Relaxed structures from a DFT study of interstitial H in amorphous In-Ga oxide (In:Ga = 1:2)

They can include metastable forms and reference structures, such as a clean host or a free molecule. Learned potentials proposed many of the starting structures, and made any amorphous part.

A periodic cell (Ga48HIn24O108, charge +1), relaxed in r2SCAN:
181
Lattice="13.0232 0 0 0 13.0232 0 0 0 13.0232" pbc="T T T"
In 10.172 5.241 0.021
O 2.35 10.396 0.042
O 0.455 7.123 0.086
Ga 9.281 8.153 0.525
O 9.58 10.021 0.541
Ga 11.322 10.626 0.489
O 9.312 3.383 0.576
O 2.959 1.081 0.695
O 0.511 2.243 0.68
O 12.008 4.386 0.725
O 8.453 6.388 0.674
Ga 2.665 12.225 0.678
Ga 7.483 3.47 0.982
O 8.951 12.515 1.05
In 2.2 8.389 1.052
In 3.526 4.825 1.163
Ga 0.452 5.639 1.215
O 11.106 1.327 1.311
O 6.745 1.801 1.341
O 6.805 9.529 1.534
In 5.063 10.685 1.483
O 0.936 12.675 1.557
In 5.858 7.589 1.699
Ga 8.134 10.906 1.718
Ga 11.994 2.922 2.018
O 6.548 12.183 1.994
Ga 1.724 1.65 2.094
O 5.161 5.649 2.091
O 2.126 6.272 2.058
O 4.068 8.775 2.194
O 0.78 9.333 2.228
O 11.511 11.123 2.235
O 3.411 11.604 2.27
O 9.42 8.334 2.455
O 2.745 3.451 2.63
O 7.696 4.121 2.732
H 0.185 8.685 2.651
In 10.134 12.963 2.719
Ga 6.79 0.788 2.961
O 12.865 5.231 2.993
O 10.011 5.666 3.093
In 0.484 11.305 3.09
O 0.264 2.263 3.166
O 6.94 6.936 3.384
O 2.755 0.992 3.507
O 10.768 2.95 3.512
Ga 6.233 5.048 3.496
Ga 8.767 6.991 3.466
O 8.922 11.045 3.483
In 10.63 9.603 3.574
O 8.476 0.915 3.736
Ga 9.304 4.013 3.7
Ga 3.931 2.369 3.781
In 1.711 5.009 3.885
Ga 11.588 6.149 3.945
O 12.003 7.924 3.863
O 5.295 0.904 4.043
Ga 3.494 12.358 4.008
O 5.23 3.618 4.107
Ga 3.696 9.125 4.055
O 4.579 10.73 4.38
O 11.42 13.012 4.4
O 12.416 10.309 4.638
O 1.818 11.71 4.564
In 12.243 1.984 4.932
O 2.086 8.823 4.888
O 4.587 7.911 5.103
O 3.203 5.357 5.186
Ga 0.247 8.577 5.179
O 8.752 7.226 5.313
O 8.843 4.352 5.429
O 6.331 5.375 5.467
O 0.877 6.676 5.506
O 0.576 3.917 5.573
In 6.581 7.514 5.578
In 8.22 11.037 5.612
In 9.046 1.247 5.735
O 3.525 2.587 5.69
O 10.102 9.923 5.665
Ga 11.37 11.615 5.703
Ga 4.637 4.436 5.789
O 11.233 5.71 5.752
O 6.759 9.616 5.976
Ga 5.105 11.073 6.117
O 3.802 12.582 6.096
O 0.782 1.32 6.165
In 5.354 1.319 6.242
O 7.332 2.168 6.248
In 2.937 7.188 6.224
O 6.505 12.337 6.257
Ga 1.831 2.772 6.417
O 10.779 2.11 6.468
Ga 12.917 5.425 6.452
Ga 9.465 5.943 6.512
O 9.675 12.382 6.469
In 1.691 12.529 6.459
Ga 7.313 3.997 6.589
O 12.432 8.51 6.921
O 12.787 11.694 6.864
Ga 10.627 8.91 7.132
O 5.452 3.61 7.243
O 4.15 5.996 7.564
O 6.606 7.556 7.727
O 8.454 4.935 7.828
O 9.785 7.423 7.824
O 4.903 10.122 7.762
O 2.29 8.46 7.878
Ga 6.72 9.43 7.99
O 7.873 10.97 7.962
O 2.108 3.313 8.116
O 5.495 0.823 8.231
O 0.158 5.72 8.218
Ga 11.039 1.849 8.26
O 10.565 10.317 8.334
Ga 6.688 12.409 8.342
In 0.43 7.796 8.582
Ga 9.49 11.911 8.625
Ga 12.659 12.091 8.627
O 1.288 12.94 8.668
O 11.122 0.07 8.817
In 3.914 4.194 8.805
Ga 5.408 6.652 8.782
Ga 3.578 9.341 8.835
O 8.239 0.311 8.941
O 12.325 3.042 8.885
Ga 0.837 4.202 9.236
O 9.782 2.626 9.433
Ga 8.583 4.566 9.673
O 4.515 7.995 9.747
O 7.351 9.148 9.729
O 12.833 10.627 9.746
In 8.975 7.81 9.803
O 2.33 5.121 9.935
Ga 5.12 0.911 10
O 5.317 5.305 10.03
O 5.726 11.96 9.955
O 7.333 3.296 10.062
Ga 8.18 1.646 10.237
O 4.506 2.728 10.241
Ga 11.098 10.123 10.157
O 3.021 10.443 10.207
Ga 1.74 0.565 10.295
Ga 11.279 3.545 10.381
O 7.862 6.176 10.373
O 10.941 8.31 10.396
O 9.676 11.236 10.509
O 0.625 7.915 10.622
O 3.523 0.299 10.774
O 12.871 4.604 10.905
O 10.04 4.808 10.913
O 1.478 2.295 11
Ga 4.437 11.325 11.112
Ga 5.809 3.849 11.166
O 6.439 1.269 11.292
In 1.177 10.414 11.345
In 1.701 6.228 11.484
Ga 7.181 9.81 11.452
Ga 4.635 8.036 11.583
O 1.035 12.541 11.656
O 9.043 0.954 11.78
O 11.645 2.318 11.795
O 5.329 9.73 11.84
Ga 12.154 7.902 11.902
In 3.324 2.21 12.034
O 8.211 8.33 11.977
Ga 0.356 3.371 12.236
Ga 7.37 6.33 12.17
Ga 9.334 12.118 12.15
O 12.377 9.704 12.342
O 7.561 11.416 12.251
O 3.1 7.503 12.401
O 6.988 4.453 12.523
O 11.211 12.163 12.504
O 4.451 3.782 12.654
O 5.777 7.092 12.666
Ga 10.139 1.937 12.852
O 4.613 12.045 12.859
In 6.547 0.13 13.006
In 12.734 0.43 13.001
O 1.633 4.642 13.006
O 10.827 7.229 12.988

A periodic cell (Ga48HIn24O108, charge +1), relaxed in HSE06:
181
Lattice="13.0232 0 0 0 13.0232 0 0 0 13.0232" pbc="T T T"
O 2.334 10.417 0.04
O 0.473 7.127 0.091
O 9.316 3.39 0.545
Ga 9.302 8.132 0.519
O 9.585 9.999 0.54
Ga 11.32 10.611 0.486
O 2.938 1.07 0.681
O 0.504 2.235 0.68
O 12.01 4.388 0.744
O 8.492 6.366 0.651
Ga 2.666 12.221 0.701
Ga 7.499 3.474 0.975
In 2.196 8.395 1.032
O 8.967 12.484 1.059
In 3.532 4.806 1.17
Ga 0.464 5.639 1.212
O 11.096 1.324 1.316
O 6.775 1.796 1.324
In 5.074 10.71 1.52
O 6.786 9.54 1.552
O 0.93 12.657 1.563
In 5.832 7.601 1.706
Ga 8.144 10.889 1.724
Ga 11.989 2.914 2.015
O 2.147 6.251 2.049
O 6.559 12.197 1.99
Ga 1.728 1.655 2.096
O 5.159 5.658 2.08
O 4.058 8.782 2.195
O 11.51 11.092 2.236
O 0.819 9.319 2.261
O 3.417 11.603 2.283
O 9.428 8.33 2.458
O 2.745 3.441 2.63
O 7.703 4.12 2.731
H 0.211 8.68 2.67
In 10.132 12.948 2.719
Ga 6.808 0.802 2.95
O 12.887 5.269 2.999
O 10.008 5.683 3.121
In 0.465 11.289 3.088
O 0.258 2.253 3.159
O 6.936 6.944 3.371
O 2.787 0.986 3.485
O 10.777 2.971 3.511
Ga 6.238 5.06 3.48
Ga 8.76 7.003 3.474
O 8.918 11.029 3.491
In 10.627 9.597 3.584
O 8.492 0.91 3.731
Ga 9.312 4.029 3.707
Ga 3.947 2.363 3.786
In 1.726 5.009 3.872
Ga 11.593 6.161 3.946
O 12.006 7.934 3.878
Ga 3.453 12.34 4.026
O 5.338 0.952 4.053
O 5.206 3.655 4.087
Ga 3.686 9.111 4.059
O 4.551 10.721 4.397
O 11.415 13.008 4.388
O 12.405 10.311 4.645
O 1.772 11.736 4.563
In 12.243 1.971 4.92
O 2.086 8.831 4.913
O 4.581 7.897 5.099
O 3.182 5.348 5.206
Ga 0.246 8.582 5.197
O 8.729 7.22 5.32
O 8.844 4.356 5.434
O 6.332 5.381 5.454
O 0.88 6.694 5.535
O 0.59 3.925 5.555
In 6.571 7.513 5.585
In 8.215 11.022 5.62
In 9.041 1.243 5.725
O 3.537 2.579 5.686
O 10.099 9.918 5.669
Ga 11.36 11.618 5.699
Ga 4.641 4.442 5.774
O 11.236 5.72 5.753
O 6.759 9.611 5.982
O 0.791 1.341 6.149
Ga 5.086 11.077 6.126
O 3.776 12.578 6.082
In 5.368 1.321 6.237
O 7.341 2.17 6.249
In 2.937 7.186 6.226
O 6.487 12.326 6.263
Ga 1.842 2.788 6.406
Ga 12.921 5.418 6.437
O 9.655 12.38 6.44
O 10.778 2.087 6.451
Ga 9.463 5.946 6.513
In 1.67 12.549 6.458
Ga 7.313 4.002 6.586
O 12.437 8.521 6.945
O 12.776 11.716 6.859
Ga 10.632 8.915 7.139
O 5.455 3.626 7.229
O 4.133 5.996 7.571
O 6.583 7.564 7.728
O 8.456 4.931 7.831
O 9.785 7.431 7.827
O 4.895 10.119 7.764
O 2.299 8.443 7.892
Ga 6.715 9.433 7.995
O 7.864 10.978 7.962
O 2.113 3.323 8.107
O 5.486 0.827 8.221
Ga 11.031 1.851 8.246
O 0.155 5.698 8.202
O 10.56 10.332 8.326
Ga 6.681 12.415 8.338
In 0.451 7.753 8.565
Ga 9.479 11.918 8.631
Ga 12.65 12.096 8.625
O 1.277 12.945 8.665
O 11.112 0.071 8.789
In 3.911 4.197 8.806
Ga 5.386 6.657 8.777
Ga 3.574 9.342 8.847
O 8.227 0.311 8.944
O 12.325 3.025 8.88
Ga 0.837 4.198 9.233
O 9.784 2.615 9.43
Ga 8.588 4.561 9.676
O 7.382 9.155 9.725
In 8.975 7.801 9.806
O 4.517 8 9.752
O 12.819 10.65 9.764
O 2.325 5.124 9.934
O 5.698 11.969 9.936
Ga 5.116 0.91 9.992
O 5.323 5.3 10.015
O 7.349 3.294 10.096
Ga 11.086 10.133 10.138
Ga 8.18 1.638 10.246
O 4.516 2.732 10.241
O 3.015 10.443 10.221
Ga 1.736 0.578 10.287
Ga 11.287 3.524 10.377
O 7.886 6.171 10.391
O 10.907 8.342 10.424
O 9.689 11.261 10.506
O 0.584 7.848 10.598
O 3.516 0.312 10.775
O 12.874 4.577 10.9
O 10.056 4.793 10.899
O 1.495 2.3 11.004
Ga 4.443 11.319 11.117
Ga 5.806 3.857 11.166
O 6.439 1.243 11.285
In 1.165 10.469 11.353
In 1.704 6.223 11.487
Ga 7.194 9.802 11.455
Ga 4.64 8.042 11.586
O 1.002 12.571 11.636
O 9.046 0.95 11.789
O 11.646 2.315 11.801
O 5.342 9.731 11.811
Ga 12.164 7.91 11.894
In 3.33 2.196 12.03
O 8.203 8.322 11.992
Ga 0.368 3.361 12.234
Ga 7.372 6.333 12.182
O 7.571 11.415 12.244
Ga 9.34 12.119 12.154
O 3.091 7.525 12.381
O 12.412 9.697 12.367
O 6.96 4.464 12.538
O 11.215 12.157 12.524
O 4.432 3.769 12.655
O 5.783 7.111 12.677
Ga 10.143 1.935 12.852
O 4.624 12.032 12.868
In 6.549 0.119 12.999
In 12.733 0.424 13.019
O 1.63 4.643 13.001
In 10.197 5.233 13.01
O 10.847 7.217 12.972

A periodic cell (Ga48In24O108), relaxed in r2SCAN:
180
Lattice="13.0232 0 0 0 13.0232 0 0 0 13.0232" pbc="T T T"
In 12.74 0.42 -0.001
In 10.179 5.235 0.004
O 2.308 10.453 0.056
O 0.48 7.177 0.165
Ga 9.276 8.141 0.527
O 9.6 10.005 0.513
Ga 11.322 10.629 0.453
O 9.313 3.381 0.569
O 8.461 6.369 0.648
O 2.956 1.117 0.672
O 0.507 2.247 0.673
O 12.015 4.392 0.715
Ga 2.712 12.259 0.678
Ga 7.481 3.471 0.97
O 9 12.494 1.031
In 2.216 8.426 1.077
In 3.529 4.807 1.177
Ga 0.466 5.662 1.244
O 11.105 1.325 1.303
O 6.746 1.796 1.312
O 6.872 9.53 1.495
In 5.091 10.659 1.519
O 0.965 12.666 1.554
In 5.863 7.587 1.692
Ga 8.165 10.899 1.697
Ga 11.99 2.933 2.019
O 5.203 5.612 2.049
O 6.581 12.182 1.975
Ga 1.714 1.642 2.095
O 2.155 6.233 2.086
O 4.171 8.775 2.08
O 11.63 11.042 2.195
O 3.507 11.719 2.248
O 9.411 8.338 2.45
O 2.727 3.456 2.64
O 7.692 4.103 2.725
In 10.138 12.966 2.714
O 1.665 9.322 2.833
Ga 6.786 0.789 2.937
O 12.846 5.227 2.994
In 0.619 11.148 3.023
O 9.995 5.688 3.114
O 0.242 2.237 3.157
O 6.942 6.935 3.37
O 2.749 1.01 3.505
O 10.76 2.965 3.505
Ga 6.238 5.045 3.483
Ga 8.767 7.026 3.509
In 10.667 9.597 3.546
O 8.965 11.057 3.46
O 8.469 0.921 3.708
Ga 9.299 4.03 3.695
Ga 3.919 2.374 3.777
In 1.708 5.049 3.903
O 5.297 0.909 4.02
Ga 11.585 6.157 3.964
O 11.932 7.931 3.957
Ga 3.317 9.169 3.971
Ga 3.489 12.372 4.011
O 5.207 3.631 4.093
O 11.315 0.041 4.441
O 4.44 10.668 4.356
O 1.789 11.791 4.543
O 12.416 10.344 4.617
In 12.246 2.003 4.941
O 4.418 7.885 4.913
Ga 0.243 8.601 5.178
O 3.116 5.279 5.331
O 8.686 7.252 5.344
O 8.804 4.366 5.414
O 6.294 5.393 5.442
O 0.854 6.646 5.42
O 2.048 8.974 5.384
In 6.426 7.541 5.501
O 0.543 3.894 5.566
O 10.088 9.924 5.644
In 8.202 11.016 5.594
In 9.059 1.234 5.702
O 3.538 2.553 5.695
Ga 11.368 11.612 5.679
Ga 4.633 4.42 5.782
O 11.201 5.685 5.767
O 6.688 9.621 5.916
Ga 5.063 10.996 6.059
O 3.799 12.571 6.087
O 0.778 1.328 6.181
In 5.349 1.276 6.214
O 7.33 2.147 6.225
O 6.464 12.296 6.224
In 2.924 7.202 6.274
Ga 1.837 2.783 6.405
Ga 12.906 5.425 6.429
In 1.682 12.525 6.449
O 10.763 2.128 6.465
Ga 9.424 5.958 6.507
O 9.646 12.37 6.487
Ga 7.298 3.982 6.579
O 12.401 8.475 6.93
O 12.767 11.701 6.86
Ga 10.605 8.894 7.101
O 5.463 3.62 7.239
O 4.177 6.024 7.583
O 6.585 7.565 7.669
O 4.869 10.083 7.744
O 8.434 4.927 7.819
O 9.776 7.417 7.836
O 7.842 10.946 7.924
Ga 6.693 9.417 7.979
O 2.112 3.317 8.109
O 2.289 8.324 8.056
O 5.496 0.828 8.214
Ga 11.033 1.852 8.25
O 0.166 5.7 8.195
O 10.539 10.311 8.299
Ga 6.659 12.39 8.308
In 0.372 7.774 8.605
Ga 9.475 11.918 8.568
Ga 12.654 12.098 8.622
O 1.287 12.933 8.655
O 11.114 0.073 8.804
In 3.911 4.22 8.793
Ga 5.441 6.661 8.791
O 8.212 0.294 8.921
O 12.324 3.032 8.886
Ga 3.573 9.312 8.867
Ga 0.84 4.195 9.241
O 9.772 2.622 9.422
Ga 8.573 4.56 9.658
O 7.353 9.147 9.716
O 12.814 10.625 9.744
In 8.977 7.813 9.809
O 4.585 8.013 9.768
O 5.694 11.954 9.923
Ga 5.101 0.908 9.979
O 7.325 3.287 10.046
O 2.329 5.11 9.952
O 5.323 5.305 10.028
Ga 11.067 10.135 10.103
Ga 8.164 1.633 10.216
O 4.502 2.733 10.219
O 3.018 10.436 10.226
Ga 1.721 0.603 10.269
Ga 11.272 3.547 10.371
O 7.851 6.176 10.351
O 10.927 8.344 10.427
O 9.662 11.254 10.469
O 0.571 7.853 10.644
O 3.499 0.322 10.762
O 12.853 4.615 10.899
O 10.028 4.809 10.896
O 1.458 2.332 10.973
Ga 4.443 11.311 11.111
Ga 5.803 3.844 11.152
O 6.43 1.253 11.266
In 1.168 10.467 11.347
Ga 7.189 9.805 11.447
In 1.707 6.237 11.497
Ga 4.643 8.04 11.602
O 0.978 12.582 11.599
O 9.037 0.958 11.766
O 11.632 2.332 11.791
O 5.344 9.734 11.842
Ga 12.166 7.916 11.933
In 3.302 2.239 12.004
O 8.217 8.322 11.966
Ga 9.339 12.126 12.116
Ga 0.33 3.393 12.245
Ga 7.368 6.318 12.154
O 7.572 11.427 12.221
O 3.081 7.548 12.385
O 12.463 9.688 12.419
O 6.993 4.439 12.501
O 11.221 12.159 12.462
O 4.44 3.795 12.636
O 5.783 7.077 12.656
Ga 10.135 1.934 12.844
O 4.621 12.041 12.844
In 6.528 0.119 12.986
O 1.621 4.661 13.003
O 10.833 7.221 12.985

A periodic cell (Ga48In24O108), relaxed in HSE06:
180
Lattice="13.0232 0 0 0 13.0232 0 0 0 13.0232" pbc="T T T"
In 12.746 0.415 0.024
O 2.298 10.476 0.045
O 0.498 7.195 0.175
O 9.314 3.387 0.538
Ga 9.302 8.123 0.521
O 9.612 9.986 0.513
Ga 11.33 10.611 0.452
O 8.501 6.352 0.625
O 2.936 1.11 0.661
O 0.501 2.242 0.676
O 12.015 4.396 0.733
Ga 2.713 12.257 0.701
Ga 7.496 3.471 0.965
O 9.021 12.465 1.047
In 2.222 8.446 1.058
In 3.528 4.792 1.192
Ga 0.472 5.674 1.246
O 11.095 1.327 1.312
O 6.772 1.788 1.298
O 6.865 9.54 1.51
In 5.108 10.675 1.539
O 0.962 12.65 1.564
In 5.846 7.596 1.695
Ga 8.181 10.881 1.706
Ga 11.98 2.931 2.019
O 5.193 5.625 2.044
O 6.595 12.191 1.967
Ga 1.715 1.651 2.1
O 2.164 6.212 2.088
O 4.175 8.791 2.067
O 11.65 10.983 2.195
O 3.53 11.726 2.255
O 9.422 8.332 2.451
O 2.725 3.445 2.643
O 7.693 4.104 2.721
In 10.126 12.967 2.724
O 1.688 9.339 2.807
Ga 6.796 0.795 2.927
O 12.855 5.261 3
In 0.607 11.13 3.032
O 9.985 5.698 3.144
O 0.233 2.237 3.153
O 6.937 6.944 3.357
O 2.767 1.005 3.492
O 10.759 2.98 3.506
Ga 6.236 5.054 3.47
Ga 8.758 7.035 3.514
O 8.969 11.044 3.47
In 10.669 9.589 3.556
O 8.472 0.916 3.716
Ga 9.296 4.04 3.704
Ga 3.927 2.369 3.782
In 1.706 5.054 3.901
O 5.324 0.94 4.024
Ga 11.581 6.159 3.975
O 11.921 7.93 3.988
Ga 3.31 9.166 3.964
Ga 3.462 12.359 4.022
O 5.191 3.652 4.076
O 11.328 0.025 4.419
O 4.418 10.665 4.371
O 1.763 11.801 4.543
O 12.409 10.335 4.629
In 12.242 1.985 4.931
O 4.415 7.892 4.916
Ga 0.227 8.592 5.205
O 3.113 5.282 5.32
O 8.662 7.244 5.346
O 8.793 4.367 5.421
O 6.286 5.403 5.426
O 0.849 6.642 5.447
O 2.034 8.951 5.36
In 6.417 7.544 5.502
O 0.55 3.893 5.558
In 8.204 11.001 5.605
In 9.036 1.231 5.71
O 3.545 2.551 5.695
O 10.089 9.918 5.653
Ga 11.362 11.613 5.674
Ga 4.632 4.424 5.764
O 11.195 5.682 5.775
O 6.69 9.621 5.919
Ga 5.058 10.995 6.063
O 3.783 12.57 6.076
O 0.786 1.34 6.162
In 5.351 1.263 6.208
O 7.321 2.152 6.229
O 6.455 12.286 6.231
In 2.921 7.201 6.26
O 10.758 2.098 6.448
Ga 1.843 2.792 6.401
Ga 12.9 5.407 6.425
In 1.669 12.541 6.443
Ga 9.414 5.96 6.51
O 9.63 12.368 6.46
Ga 7.288 3.988 6.581
O 12.763 11.721 6.852
O 12.403 8.474 6.959
Ga 10.609 8.898 7.116
O 5.459 3.653 7.232
O 4.139 6.029 7.59
O 6.551 7.575 7.666
O 4.866 10.085 7.747
O 8.433 4.922 7.824
O 9.762 7.428 7.836
O 7.837 10.95 7.928
O 2.291 8.336 8.043
Ga 6.689 9.42 7.986
O 2.116 3.324 8.106
O 5.495 0.835 8.206
Ga 11.025 1.851 8.238
O 0.162 5.677 8.188
O 10.54 10.322 8.301
Ga 6.657 12.397 8.308
In 0.403 7.73 8.591
Ga 9.472 11.919 8.58
Ga 12.651 12.103 8.615
O 1.279 12.945 8.652
O 11.108 0.072 8.778
In 3.907 4.223 8.796
Ga 5.404 6.671 8.779
O 8.209 0.291 8.924
O 12.323 3.015 8.88
Ga 3.567 9.321 8.871
Ga 0.84 4.19 9.244
O 9.773 2.608 9.42
Ga 8.576 4.555 9.663
O 7.377 9.148 9.715
O 12.815 10.645 9.748
In 8.98 7.807 9.814
O 4.573 8.02 9.772
O 5.671 11.962 9.905
Ga 5.099 0.911 9.973
O 2.325 5.112 9.954
O 5.33 5.308 10.01
O 7.342 3.286 10.085
Ga 11.074 10.138 10.099
Ga 8.165 1.624 10.228
O 4.516 2.742 10.224
O 3.016 10.442 10.235
Ga 1.718 0.622 10.262
Ga 11.279 3.523 10.367
O 7.88 6.171 10.372
O 10.906 8.361 10.437
O 9.688 11.272 10.475
O 0.543 7.778 10.622
O 3.494 0.343 10.759
O 12.853 4.587 10.894
O 10.044 4.793 10.883
O 1.475 2.342 10.98
Ga 4.453 11.305 11.114
Ga 5.798 3.862 11.153
O 6.436 1.224 11.257
In 1.163 10.527 11.347
In 1.72 6.232 11.506
Ga 7.205 9.797 11.453
Ga 4.649 8.046 11.604
O 0.95 12.616 11.583
O 9.042 0.951 11.777
O 11.634 2.33 11.799
O 5.359 9.734 11.818
Ga 12.178 7.918 11.92
In 3.31 2.227 12.003
O 8.22 8.318 11.977
Ga 9.353 12.124 12.126
Ga 0.339 3.388 12.247
Ga 7.375 6.319 12.165
O 7.587 11.425 12.215
O 3.081 7.562 12.374
O 12.47 9.693 12.39
O 6.963 4.45 12.52
O 11.23 12.158 12.496
O 4.413 3.796 12.636
O 5.797 7.098 12.662
Ga 10.142 1.932 12.844
O 4.634 12.033 12.845
In 6.535 0.107 12.978
O 1.609 4.671 13.003
In 10.202 5.226 12.993
O 10.857 7.209 12.969

A periodic cell (Ga48HIn24O108, charge +1), relaxed in r2SCAN:
181
Lattice="13.0232 0 0 0 13.0232 0 0 0 13.0232" pbc="T T T"
In 12.748 0.408 0.011
In 10.177 5.231 0.02
O 2.289 10.426 0.085
O 0.485 7.181 0.178
Ga 9.275 8.139 0.527
O 9.601 10.003 0.526
Ga 11.321 10.625 0.453
O 9.319 3.374 0.581
O 8.447 6.373 0.647
O 2.958 1.094 0.705
O 0.509 2.235 0.681
O 12.017 4.398 0.742
Ga 2.708 12.238 0.7
Ga 7.484 3.456 0.973
O 9.001 12.495 1.033
In 2.219 8.402 1.075
In 3.542 4.786 1.166
Ga 0.469 5.657 1.248
O 11.108 1.321 1.307
O 6.744 1.785 1.318
O 6.883 9.518 1.475
In 5.103 10.645 1.461
O 0.964 12.65 1.587
In 5.912 7.565 1.658
Ga 8.168 10.895 1.692
Ga 11.986 2.924 2.012
O 5.205 5.607 2.044
O 6.577 12.167 1.968
Ga 1.707 1.633 2.111
O 2.177 6.214 2.087
O 4.208 8.749 2.072
O 11.658 11.003 2.195
O 3.509 11.671 2.267
O 9.4 8.328 2.454
O 2.741 3.421 2.637
O 7.681 4.097 2.726
In 10.125 12.976 2.719
Ga 6.779 0.771 2.935
O 1.718 9.283 2.866
O 12.87 5.276 3.017
In 0.631 11.125 3.028
O 9.968 5.683 3.103
O 0.247 2.274 3.168
O 6.916 6.943 3.39
O 2.705 0.965 3.548
O 10.756 2.974 3.504
Ga 6.223 5.029 3.482
Ga 8.746 7.027 3.52
In 10.649 9.599 3.541
O 8.965 11.058 3.457
O 8.457 0.917 3.715
Ga 9.282 4.022 3.696
Ga 3.909 2.329 3.78
In 1.739 5.021 3.878
Ga 11.549 6.152 3.94
Ga 3.404 9.122 3.874
O 5.275 0.875 4.011
O 11.909 7.925 3.966
Ga 3.51 12.348 4.024
O 5.194 3.605 4.082
O 11.327 0.047 4.427
O 4.43 10.636 4.385
O 12.407 10.343 4.622
O 1.813 11.683 4.632
In 12.218 2.03 4.934
O 4.317 7.872 4.957
Ga 0.153 8.598 5.22
H 1.895 10.223 5.279
O 8.803 4.379 5.416
O 3.09 5.236 5.372
O 6.266 5.385 5.435
O 8.672 7.251 5.352
O 1.956 9.224 5.407
O 0.548 3.982 5.55
O 0.939 6.791 5.491
In 6.407 7.524 5.512
O 10.083 9.919 5.644
In 8.201 11.005 5.594
In 9.051 1.224 5.713
O 3.531 2.536 5.695
Ga 11.37 11.631 5.68
Ga 4.628 4.373 5.772
O 11.22 5.729 5.762
O 6.674 9.603 5.909
Ga 5.08 10.984 6.073
O 3.808 12.577 6.087
In 5.358 1.267 6.22
O 0.768 1.41 6.17
O 7.326 2.149 6.214
O 6.473 12.285 6.218
Ga 1.834 2.866 6.387
Ga 12.929 5.511 6.419
In 2.933 7.145 6.357
O 10.755 2.129 6.469
Ga 9.422 5.965 6.513
O 9.654 12.366 6.482
In 1.703 12.653 6.481
Ga 7.299 3.98 6.585
O 12.794 11.749 6.835
O 12.369 8.497 6.964
Ga 10.567 8.907 7.121
O 5.463 3.604 7.24
O 4.198 6.01 7.619
O 6.571 7.558 7.668
O 8.434 4.925 7.82
O 9.752 7.424 7.843
O 4.876 10.081 7.754
O 7.852 10.931 7.918
O 2.284 8.351 8.025
Ga 6.699 9.405 7.986
O 2.108 3.346 8.103
O 5.502 0.804 8.214
O 0.185 5.749 8.19
Ga 11.044 1.862 8.254
O 10.561 10.333 8.306
Ga 6.671 12.374 8.319
In 0.359 7.821 8.637
Ga 9.49 11.92 8.577
Ga 12.658 12.09 8.608
O 1.283 12.954 8.661
O 11.126 0.078 8.804
In 3.916 4.208 8.811
Ga 5.467 6.645 8.825
O 8.221 0.284 8.923
O 12.323 3.061 8.883
Ga 3.583 9.308 8.873
Ga 0.834 4.229 9.228
O 9.779 2.624 9.428
Ga 8.579 4.551 9.658
O 7.348 9.136 9.721
O 12.839 10.614 9.725
In 8.988 7.811 9.832
O 4.58 8.002 9.772
O 5.713 11.941 9.934
Ga 5.11 0.9 9.978
O 7.328 3.277 10.036
O 2.332 5.118 9.95
O 5.326 5.287 10.052
Ga 11.089 10.134 10.117
Ga 8.177 1.631 10.215
O 4.499 2.714 10.223
O 3.022 10.423 10.234
Ga 1.726 0.587 10.288
O 7.845 6.171 10.338
Ga 11.277 3.558 10.379
O 10.964 8.327 10.394
O 9.675 11.243 10.48
O 0.609 7.878 10.667
O 3.51 0.297 10.762
O 12.866 4.62 10.907
O 10.026 4.813 10.907
O 1.476 2.311 10.999
Ga 4.442 11.315 11.109
Ga 5.813 3.812 11.157
O 6.432 1.255 11.269
Ga 7.192 9.803 11.449
In 1.174 10.443 11.353
In 1.716 6.228 11.505
Ga 4.646 8.037 11.604
O 1.001 12.559 11.626
O 9.042 0.956 11.767
O 11.641 2.341 11.795
Ga 12.171 7.908 11.933
O 5.343 9.733 11.861
In 3.32 2.198 12.025
O 8.239 8.328 11.955
Ga 7.373 6.289 12.14
Ga 9.344 12.125 12.12
Ga 0.35 3.377 12.239
O 7.575 11.424 12.226
O 3.098 7.523 12.4
O 12.434 9.693 12.381
O 7.003 4.42 12.499
O 11.225 12.161 12.473
O 4.459 3.755 12.648
O 5.798 7.067 12.636
Ga 10.143 1.932 12.842
O 4.611 12.04 12.846
In 6.539 0.118 12.984
O 1.625 4.653 13.012
O 10.832 7.218 12.981
